Relaxed structures from a DFT study of TiF4 adsorbed on bare W(110)

They can include metastable forms and reference structures, such as a clean host or a free molecule. Learned potentials proposed many of the starting structures, and made any amorphous part.

A slab (F4TiW64), relaxed in rev-vdW-DF2 with the first 32 atoms held:
69
Lattice="10.9873 0 0 -3.6624 10.3589 0 0 0 24.0792" pbc="T T F"
W 0.916 1.295 5.016
W 3.662 1.295 5.016
W 6.409 1.295 5.016
W 9.156 1.295 5.016
W 0 3.885 5.016
W 2.747 3.885 5.016
W 5.494 3.885 5.016
W 8.24 3.885 5.016
W -0.916 6.474 5.016
W 1.831 6.474 5.016
W 4.578 6.474 5.016
W 7.325 6.474 5.016
W -1.831 9.064 5.016
W 0.916 9.064 5.016
W 3.662 9.064 5.016
W 6.409 9.064 5.016
W 0 0 7.259
W 2.747 0 7.259
W 5.494 0 7.259
W 8.24 0 7.259
W -0.916 2.59 7.259
W 1.831 2.59 7.259
W 4.578 2.59 7.259
W 7.325 2.59 7.259
W -1.831 5.179 7.259
W 0.916 5.179 7.259
W 3.662 5.179 7.259
W 6.409 5.179 7.259
W -2.747 7.77 7.259
W 0 7.77 7.259
W 2.747 7.77 7.259
W 5.494 7.77 7.259
W 0.924 1.295 9.5
W 3.683 1.282 9.516
W 6.419 1.281 9.517
W 9.166 1.309 9.487
W -0.003 3.879 9.508
W 2.753 3.878 9.503
W 5.492 3.883 9.5
W 8.237 3.892 9.5
W 1.812 6.448 9.466
W -0.924 6.478 9.503
W 4.574 6.474 9.505
W 7.305 6.49 9.516
W -1.832 9.062 9.5
W 0.916 9.059 9.505
W 3.67 9.074 9.513
W 6.393 9.069 9.517
W 0.03 0.019 11.646
W 7.332 2.625 11.646
W 2.713 7.721 11.619
W 8.279 0.054 11.713
W -0.898 2.614 11.652
W 1.844 2.59 11.672
W 4.586 2.594 11.669
W -1.835 5.191 11.672
W 0.922 5.189 11.653
W 3.662 5.161 11.673
W 6.399 5.182 11.663
W -2.745 7.778 11.669
W -0.018 7.762 11.673
W -0.91 10.35 11.663
W 5.482 7.739 11.812
W 1.806 10.338 11.812
F 8.241 0.001 13.804
F 5.244 7.905 13.903
Ti 3.438 8.747 13.936
F 2.043 10.169 13.903
F 2.713 7.721 15.199

A slab (F4TiW64), relaxed in vdW-DF2 with the first 32 atoms held:
69
Lattice="11.2424 0 0 -3.7475 10.5994 0 0 0 24.6384" pbc="T T F"
W 0.937 1.325 5.133
W 3.747 1.325 5.133
W 6.558 1.325 5.133
W 9.369 1.325 5.133
W 0 3.975 5.133
W 2.811 3.975 5.133
W 5.622 3.975 5.133
W 8.431 3.975 5.133
W -0.937 6.625 5.133
W 1.873 6.625 5.133
W 4.684 6.625 5.133
W 7.495 6.625 5.133
W -1.874 9.274 5.133
W 0.937 9.274 5.133
W 3.747 9.274 5.133
W 6.558 9.274 5.133
W 0 0 7.427
W 2.811 0 7.427
W 5.622 0 7.427
W 8.431 0 7.427
W -0.937 2.65 7.427
W 1.873 2.65 7.427
W 4.684 2.65 7.427
W 7.495 2.65 7.427
W -1.874 5.299 7.427
W 0.937 5.299 7.427
W 3.747 5.299 7.427
W 6.558 5.299 7.427
W -2.811 7.95 7.427
W 0 7.95 7.427
W 2.811 7.95 7.427
W 5.622 7.95 7.427
W 0.945 1.324 9.724
W 3.77 1.311 9.74
W 6.568 1.309 9.742
W 9.379 1.339 9.71
W -0.004 3.969 9.733
W 2.816 3.967 9.726
W 5.62 3.973 9.723
W 8.428 3.982 9.724
W -0.946 6.627 9.726
W 1.854 6.597 9.688
W 4.678 6.625 9.731
W 7.474 6.642 9.74
W -1.874 9.273 9.723
W 0.94 9.269 9.731
W 3.755 9.285 9.744
W 6.54 9.279 9.742
W 0.031 0.023 11.919
W 1.887 2.65 11.948
W -0.916 2.679 11.926
W 4.695 2.654 11.944
W 7.506 2.687 11.919
W -1.878 5.312 11.948
W 0.944 5.31 11.927
W 3.743 5.28 11.944
W 6.546 5.302 11.938
W -0.018 7.938 11.944
W 2.776 7.901 11.91
W -2.81 7.961 11.944
W -0.931 10.589 11.938
W 8.476 0.063 11.987
W 5.62 7.906 12.09
W 1.833 10.584 12.09
F 4.674 10.586 14.127
F 5.34 8.081 14.234
F 2.092 10.378 14.234
Ti 3.516 8.947 14.293
F 2.767 7.889 15.559
